Relaxed structures: I4/mcm Hf2Si(101) on Fm-3m Cu(100)

2 cells of Hf2Si(101) on 8 of Cu(100), with [11-1] along [011]; the film is strained by −1.7% and −4.8% in the plane and +1.8% along its normal. The learned potential PET-MAD placed the film on the substrate, for up to three pairs of terminations. DFT then relaxed up to 6 Å on each side of the interface, with the rest of the substrate held and the rest of the film rigid, and the same atoms of each slab alone.

The interface (56 Cu, 24 Hf and 12 Si atoms), relaxed in r2SCAN+rVV10:
92
Lattice="-5.0479 0 0 -2.5239 -10.0957 0 0 0 38.4" pbc="T T F"
Cu -5.048 -7.573 7.607
Cu -2.524 -7.573 7.607
Cu -5.048 -5.049 7.607
Cu -2.524 -5.049 7.607
Cu -5.048 -2.525 7.607
Cu -2.524 -2.525 7.607
Cu -2.524 -0.001 7.607
Cu 0 -0.001 7.607
Cu -6.311 -8.835 9.325
Cu -3.787 -8.835 9.325
Cu -6.311 -6.311 9.325
Cu -3.787 -6.311 9.325
Cu -3.787 -3.787 9.325
Cu -1.263 -3.787 9.325
Cu -3.787 -1.263 9.325
Cu -1.263 -1.263 9.325
Cu -5.047 -7.571 11.102
Cu -2.523 -7.571 11.102
Cu -5.047 -5.047 11.102
Cu -2.523 -5.047 11.102
Cu -5.047 -2.523 11.102
Cu -2.523 -2.523 11.102
Cu -2.523 0.001 11.102
Cu 0.001 0.001 11.102
Cu -6.31 -8.834 12.856
Cu -3.786 -8.834 12.856
Cu -6.31 -6.31 12.856
Cu -3.786 -6.31 12.856
Cu -3.786 -3.786 12.856
Cu -1.262 -3.786 12.856
Cu -3.786 -1.262 12.856
Cu -1.262 -1.262 12.856
Cu -7.567 -10.083 14.643
Cu -5.017 -10.069 14.632
Cu -5.087 -7.623 14.616
Cu -2.563 -7.626 14.618
Cu -5.033 -2.508 14.63
Cu -2.499 -2.526 14.634
Cu -5.053 -5.048 14.654
Cu -2.555 -5.034 14.675
Cu -6.361 -6.415 16.33
Cu -3.85 -6.441 16.318
Cu -3.674 -1.195 16.341
Cu -1.219 -3.764 16.413
Cu -1.191 -1.219 16.421
Cu -6.414 -8.873 16.514
Cu -3.85 -3.641 16.477
Cu -3.865 -8.903 16.613
Cu -2.631 -5.057 17.875
Cu -5.115 -5.355 18.045
Cu -2.628 -7.437 18.235
Cu -2.251 -2.503 18.237
Cu -4.812 -1.881 18.259
Cu -2.853 -0.098 18.402
Cu -5.139 -7.806 18.45
Cu -3.982 -3.826 19.464
Hf -2.939 -9.624 19.764
Hf -1.531 -4.541 20.108
Si -6.541 -7.267 20.312
Si -5.396 -2.185 20.46
Hf -4.019 -6.445 20.605
Hf -2.882 -1.532 20.722
Hf -5.293 -9.035 21.937
Hf -4.064 -3.97 22.14
Si -2.773 -8.228 22.266
Si -1.539 -3.154 22.455
Hf -6.489 -5.894 22.742
Hf -5.234 -0.802 22.733
Hf -4.079 -6.514 24.08
Hf -2.841 -1.443 24.099
Si -4.024 -9.207 24.413
Si -2.736 -4.166 24.476
Hf -6.543 -8.439 24.772
Hf -5.27 -3.38 24.855
Hf -6.507 -5.91 26.112
Hf -5.246 -0.862 26.112
Si -3.984 -5.116 26.52
Si -2.722 -0.068 26.52
Hf -3.893 -7.83 26.86
Hf -2.631 -2.783 26.86
Hf -6.545 -8.448 28.232
Hf -5.283 -3.4 28.232
Si -5.194 -6.101 28.519
Si -3.932 -1.053 28.519
Hf -2.665 -5.328 28.974
Hf -1.403 -0.281 28.974
Hf -3.88 -7.796 30.168
Hf -2.618 -2.748 30.168
Si -6.426 -7.109 30.788
Si -5.164 -2.061 30.788
Hf -6.388 -9.781 30.875
Hf -5.126 -4.733 30.875

The strained slab of I4/mcm Hf2Si(101) alone (24 Hf and 12 Si atoms), relaxed in r2SCAN+rVV10:
36
Lattice="-5.0479 0 0 -2.5239 -10.0957 0 0 0 24" pbc="T T F"
Hf -2.962 -9.61 6.617
Hf -1.7 -4.562 6.617
Si -6.611 -7.279 6.747
Si -5.349 -2.231 6.747
Hf -4.111 -6.56 7.311
Hf -2.849 -1.512 7.311
Hf -5.327 -9.028 8.5
Hf -4.065 -3.98 8.5
Si -2.798 -8.236 8.942
Si -1.536 -3.189 8.942
Hf -6.505 -5.894 9.256
Hf -5.242 -0.846 9.256
Hf -4.108 -6.526 10.623
Hf -2.846 -1.478 10.623
Si -4.023 -9.227 10.954
Si -2.761 -4.179 10.954
Hf -6.553 -8.461 11.359
Hf -5.292 -3.413 11.358
Hf -6.522 -5.934 12.636
Hf -5.26 -0.886 12.636
Si -3.999 -5.14 13.044
Si -2.737 -0.092 13.044
Hf -3.908 -7.855 13.384
Hf -2.646 -2.807 13.384
Hf -6.559 -8.472 14.757
Hf -5.297 -3.424 14.757
Si -5.209 -6.125 15.043
Si -3.947 -1.077 15.043
Hf -2.68 -5.353 15.498
Hf -1.418 -0.305 15.498
Hf -3.895 -7.82 16.692
Hf -2.633 -2.772 16.692
Si -6.441 -7.133 17.312
Si -5.179 -2.086 17.312
Hf -6.402 -9.805 17.4
Hf -5.14 -4.757 17.4
